Relaxed structures from a DFT study of these cases:
- the reaction Zr(CF3COO)3* + F* + CF3COOH(g) → Zr(CF3COO)4* + HF(g) at a top Zr atom (originally bonded to 6 F) on β-ZrF4(100)
- the reaction Zr(CF3COO)4* → Zr vacancy + Zr(CF3COO)4(g) at a top Zr atom (originally bonded to 6 F) on β-ZrF4(100)
- the reaction Zr* + 4 F* → Zr vacancy + ZrF4(g) at a top Zr atom (originally bonded to 6 F) on β-ZrF4(100)
- the reaction Zr* + 4 F* + 4 CF3COOH(g) → Zr vacancy + Zr(CF3COO)4(g) + 4 HF(g) at a top Zr atom (originally bonded to 6 F) on β-ZrF4(100)
- the etch reaction ZrF4(s) + 4 CF3COOH(g) → Zr(CF3COO)4(g) + 4 HF(g) of bulk ZrF4 (C2/c)
- a top Zr atom (originally bonded to 6 F) carrying 3 CF3COO (the surface has 3 F fewer) on β-ZrF4(100)
- a top Zr atom (originally bonded to 6 F) carrying 4 CF3COO (the surface has 4 F fewer) on β-ZrF4(100)

They can include metastable forms and reference structures, such as a clean host or a free molecule. Learned potentials proposed many of the starting structures, and made any amorphous part.

A slab (8 C, 136 F, 8 O and 32 Zr atoms), relaxed in r2SCAN+rVV10 with the first 54 atoms held:
184
Lattice="12.5928 0 0 3.1541 12.1914 0 0 0 32.5" pbc="T T F"
F 8.293 0.229 6.013
F 3.203 1.425 6
F 3.574 6.325 6.014
F 11.076 7.521 6
F 10.513 4.226 6.604
F 6.764 6.041 6.618
F 5.794 10.322 6.604
F 14.638 12.137 6.618
F 1.495 4.386 6.896
F 9.369 10.482 6.896
F 5.878 0.895 7.079
F 13.751 6.991 7.079
F 4.005 3.724 7.285
F 11.879 9.819 7.285
Zr 4.113 1.719 7.613
Zr 2.83 5.574 7.57
Zr 11.987 7.815 7.613
Zr 10.704 11.67 7.57
F 10.845 2.102 8.087
F 6.126 8.197 8.088
F 8.74 5.354 8.188
F 4.021 11.45 8.188
F 11.486 5.972 8.32
F 6.767 12.068 8.32
F 4.787 5.819 8.4
F 12.66 11.915 8.4
Zr 11.532 0.152 8.48
Zr 10.416 4.125 8.471
Zr 6.812 6.248 8.48
Zr 5.697 10.221 8.471
F 7.436 0.999 9.049
F 2.662 2.151 9
F 2.717 7.094 9.049
F 10.536 8.247 9.001
F 0.376 1.393 9.327
F 5.309 2.244 9.284
F 8.855 3.015 9.265
F 12.305 3.808 9.312
F 6.688 4.335 9.289
F 8.249 7.488 9.327
F 13.182 8.34 9.285
F 4.135 9.111 9.265
F 7.586 9.904 9.312
F 14.561 10.431 9.289
F 2.225 4.56 9.396
F 10.1 10.656 9.396
F 10.72 0.757 10.428
Zr 7.088 2.545 10.386
Zr 1.327 2.974 10.4
F 10.132 5.055 10.414
F 6.001 6.853 10.428
Zr 2.369 8.641 10.386
Zr 9.201 9.069 10.4
F 5.413 11.15 10.414
F 6.193 0.955 11.432
F 9.721 7.292 11.431
F 1.824 1.186 11.462
F 8.638 1.638 11.497
F 3.111 3.31 11.456
F 8.026 4.051 11.47
F 14.104 7.058 11.459
F 3.922 7.738 11.486
F 10.957 9.452 11.513
F 13.478 9.597 11.522
F 3.303 10.151 11.471
F 8.685 10.746 11.538
F 12.279 2.454 11.555
F 5.624 3.467 11.562
F 13.386 4.631 11.557
F 7.565 8.556 11.555
Zr 9.387 5.396 12.333
F 12.204 0.092 12.391
Zr 10.61 1.469 12.376
F 10.293 3.49 12.369
F 7.505 6.2 12.359
Zr 5.882 7.56 12.368
F 5.57 9.58 12.367
Zr 4.665 11.484 12.357
F 5.115 5.684 12.767
F 11.398 5.677 12.756
F 6.674 11.773 12.81
F 12.962 11.787 12.79
F 2.717 5.212 13.001
Zr 4.273 3.816 13.147
F 12.507 7.881 13.107
F 4.588 1.785 13.2
Zr 13.404 5.987 13.168
Zr 12.19 9.901 13.16
F 10.575 11.27 13.188
Zr 8.7 12.089 13.152
F 6.933 1.331 13.892
F 9.407 6.768 13.926
F 1.483 0.632 13.995
F 9.338 1.83 14.002
F 2.588 2.859 13.983
F 8.652 4.339 14.038
F 4.528 7.888 13.977
F 7.065 7.992 14.047
F 14.141 9.701 14.001
F 8.381 10.116 14.003
F 3.955 10.41 14.042
F 11.854 1.927 14.063
F 6.178 3.682 14.093
F 13.156 4.177 14.15
F 10.595 8.905 14.088
F 2.133 7.238 14.158
F 5.04 0.163 15.117
Zr 7.794 2.766 15.114
F 4.051 4.618 15.061
F 12.475 6.393 15.11
Zr 8.845 8.396 15.125
F 12.067 10.64 15.135
Zr 0.984 2.287 15.192
Zr 3.113 8.847 15.172
F 8.015 6.721 16.034
F 8.233 0.864 16.134
F 2.75 1.415 16.108
F 6.103 2.189 16.243
F 13.815 8.429 16.167
F 4.882 9.194 16.224
F 9.764 10.049 16.19
F 9.533 3.031 16.267
F 12.12 3.264 16.333
F 3.495 7.116 16.328
F 10.433 7.515 16.31
F 0.268 0.763 16.381
F 1.938 3.714 16.405
F 7.385 4.259 16.439
F 2.743 10.437 16.424
F 7.503 9.083 16.492
Zr 4.543 1.098 17.048
Zr 3.382 5.112 17.04
Zr 12.383 7.245 16.991
Zr 11.253 11.213 16.995
F 6.841 11.412 16.983
F 5.372 5.542 17.114
F 14.041 5.987 17.084
F 13.293 11.481 17.124
F 4.141 3.172 17.437
F 11.761 9.253 17.503
F 9.451 12.149 17.519
F 10.964 1.46 17.751
F 11.608 5.508 17.754
Zr 10.708 3.522 17.905
Zr 7.342 5.925 17.892
Zr 6.061 9.725 17.945
F 4.574 11.222 17.881
F 9.225 4.939 17.957
F 6.079 7.672 18.127
Zr 15.152 11.804 18.098
F 8.488 7.235 18.699
O 14.324 9.61 18.7
F 4.21 0.966 18.892
F 3.33 5.464 18.887
O 13.202 7.685 18.867
O 11.556 11.665 19.019
O 0.577 1.194 19.074
O 12.451 3.326 19.125
F 7.489 10.07 19.129
C 13.801 8.701 19.344
F 9.774 2.914 19.448
F 6.822 4.857 19.363
C 13.153 2.36 19.51
O 4.842 9.46 19.663
O 13.658 12.148 19.678
C 12.433 12.115 19.822
F 2.732 3.062 20.037
O 3.355 11.096 20.086
C 4.235 10.285 20.405
C 1.59 2.68 20.624
F 7.776 1.39 20.905
C 13.86 8.697 20.898
C 8.694 0.459 21.155
F 2.516 8.381 21.281
F 1.828 1.607 21.369
F 1.16 3.667 21.403
F 13.024 7.817 21.424
F 13.568 9.908 21.381
F 11.263 11.638 21.805
F 9.646 0.971 21.922
C 4.694 10.308 21.885
F 5.795 11.072 21.949
F 5 9.09 22.318
F 3.763 10.832 22.676

A slab (8 C, 136 F, 8 O and 32 Zr atoms), relaxed in r2SCAN+rVV10 with the first 54 atoms held:
184
Lattice="12.5928 0 0 3.1541 12.1914 0 0 0 32.5" pbc="T T F"
F 8.293 0.229 6.013
F 3.203 1.425 6
F 3.574 6.325 6.014
F 11.076 7.521 6
F 10.513 4.226 6.604
F 6.764 6.041 6.618
F 5.794 10.322 6.604
F 14.638 12.137 6.618
F 1.495 4.386 6.896
F 9.369 10.482 6.896
F 5.878 0.895 7.079
F 13.751 6.991 7.079
F 4.005 3.724 7.285
F 11.879 9.819 7.285
Zr 4.113 1.719 7.613
Zr 2.83 5.574 7.57
Zr 11.987 7.815 7.613
Zr 10.704 11.67 7.57
F 10.845 2.102 8.087
F 6.126 8.197 8.088
F 8.74 5.354 8.188
F 4.021 11.45 8.188
F 11.486 5.972 8.32
F 6.767 12.068 8.32
F 4.787 5.819 8.4
F 12.66 11.915 8.4
Zr 11.532 0.152 8.48
Zr 10.416 4.125 8.471
Zr 6.812 6.248 8.48
Zr 5.697 10.221 8.471
F 7.436 0.999 9.049
F 2.662 2.151 9
F 2.717 7.094 9.049
F 10.536 8.247 9.001
F 0.376 1.393 9.327
F 5.309 2.244 9.284
F 8.855 3.015 9.265
F 12.305 3.808 9.312
F 6.688 4.335 9.289
F 8.249 7.488 9.327
F 13.182 8.34 9.285
F 4.135 9.111 9.265
F 7.586 9.904 9.312
F 14.561 10.431 9.289
F 2.225 4.56 9.396
F 10.1 10.656 9.396
F 10.72 0.757 10.428
Zr 7.088 2.545 10.386
Zr 1.327 2.974 10.4
F 10.132 5.055 10.414
F 6.001 6.853 10.428
Zr 2.369 8.641 10.386
Zr 9.201 9.069 10.4
F 5.413 11.15 10.414
F 6.192 0.958 11.436
F 9.728 7.287 11.449
F 1.83 1.196 11.457
F 8.637 1.636 11.497
F 12.275 2.46 11.548
F 3.107 3.329 11.471
F 8.033 4.043 11.474
F 14.081 7.064 11.459
F 3.919 7.733 11.496
F 10.964 9.443 11.491
F 13.481 9.587 11.533
F 3.306 10.144 11.466
F 8.668 10.749 11.526
F 5.623 3.472 11.559
F 13.396 4.638 11.557
F 7.584 8.544 11.57
Zr 9.391 5.403 12.345
F 7.504 6.186 12.346
F 5.591 9.575 12.339
Zr 4.665 11.481 12.345
F 12.212 0.088 12.362
Zr 10.617 1.466 12.361
F 10.291 3.491 12.381
Zr 5.888 7.558 12.375
F 5.109 5.68 12.778
F 11.392 5.677 12.805
F 6.668 11.782 12.79
F 12.963 11.792 12.776
Zr 4.276 3.811 13.149
F 2.708 5.206 13.074
F 10.566 11.275 13.133
Zr 8.682 12.076 13.148
F 4.604 1.784 13.194
Zr 13.409 5.997 13.189
F 12.468 7.878 13.154
Zr 12.182 9.905 13.157
F 6.931 1.28 13.908
F 1.49 0.632 13.981
F 9.33 1.816 13.992
F 11.833 1.888 14.043
F 2.622 2.841 14.012
F 8.631 4.334 14.036
F 9.372 6.757 13.982
F 2.166 7.352 14.033
F 4.59 7.903 14.001
F 10.539 8.947 14.043
F 14.09 9.73 14.033
F 8.361 10.138 13.993
F 3.988 10.387 14.008
F 6.202 3.659 14.074
F 13.128 4.1 14.077
F 7.099 7.934 14.063
F 4.975 0.16 15.125
Zr 7.801 2.718 15.06
F 4.082 4.573 15.078
Zr 8.843 8.449 15.146
F 12.018 10.685 15.12
Zr 0.97 2.292 15.163
F 12.726 6.315 15.161
Zr 3.119 8.863 15.17
F 8.295 0.919 16.161
F 2.704 1.43 16.191
F 6.112 2.193 16.209
F 9.514 3.154 16.205
F 3.431 7.008 16.202
F 10.536 7.589 16.238
F 9.766 10.036 16.249
F 2.733 10.533 16.221
F 0.205 0.751 16.284
F 12.108 3.179 16.325
F 8.146 6.836 16.294
F 13.918 8.397 16.294
F 7.361 9.183 16.33
F 1.873 3.812 16.362
F 7.371 4.237 16.445
F 4.821 9.07 16.367
F 5.395 5.613 16.94
Zr 3.334 5.119 17.013
Zr 11.301 11.233 17.018
Zr 4.56 1.126 17.066
Zr 12.39 7.259 17.092
F 13.345 11.485 17.114
F 6.907 11.457 17.235
F 4.137 3.202 17.364
F 11.494 5.389 17.363
F 14.086 6.045 17.467
F 11.878 9.325 17.511
F 9.502 12.183 17.49
F 4.564 11.223 17.706
F 10.929 1.506 17.769
Zr 7.208 5.749 17.815
Zr 10.641 3.545 17.867
Zr 15.245 11.863 18.014
F 9.155 5.173 18.111
Zr 6.065 9.722 18.06
F 6.47 7.565 18.282
O 14.917 9.791 18.636
O 0.709 1.435 18.828
F 3.691 5.368 18.839
F 4.435 1.169 18.938
F 7.794 9.596 18.865
F 12.244 7.278 18.969
O 11.627 11.721 19.02
O 4.302 8.802 19.053
O 12.275 3.407 19.165
F 9.476 2.943 19.256
C 3.097 9.038 19.279
C 13.13 2.51 19.418
F 6.76 4.916 19.436
O 13.767 12.071 19.655
C 12.544 12.076 19.826
O 5.798 10.791 19.915
O 3.648 11.48 20.108
F 2.11 7.066 20.162
F 2.005 4.056 20.438
C 2.474 8.304 20.5
C 4.8 11.255 20.525
C 1.448 2.859 20.62
F 2.409 1.954 20.773
F 13.995 8.963 20.938
F 7.756 1.035 21.104
C 8.876 0.33 21.218
F 3.366 8.231 21.486
F 13.294 2.895 21.725
F 9.789 1.053 21.852
F 11.775 11.418 21.937
C 5.036 11.481 22.044
F 6.26 11.937 22.285
F 0.992 0.137 22.556
F 4.898 10.297 22.664

A molecule (8 C, 12 F, 8 O and 1 Zr atoms), relaxed in r2SCAN+rVV10:
29
pbc="F F F"
Zr 0.003 0 0.01
O 0.372 1.014 -1.912
C -0.707 1.666 -1.779
C -1.1 2.666 -2.884
F -1.205 2.021 -4.049
F -2.254 3.257 -2.61
F -0.148 3.597 -2.996
O -1.437 1.502 -0.772
O 0.208 -1.31 1.773
C -0.887 -0.868 2.234
C -1.401 -1.433 3.571
F -2.507 -0.816 3.962
F -1.658 -2.738 3.425
F -0.462 -1.286 4.51
O -1.541 0.003 1.61
O 2.193 0.267 0.276
C 1.98 1.321 0.922
C 3.149 2.158 1.476
F 4.314 1.568 1.248
F 2.994 2.328 2.791
F 3.145 3.358 0.886
O 0.796 1.727 1.128
O -1.368 -1.432 -0.955
C -0.379 -2.121 -1.347
C -0.652 -3.391 -2.176
F -1.454 -4.208 -1.49
F -1.263 -3.048 -3.315
F 0.474 -4.029 -2.464
O 0.795 -1.773 -1.072
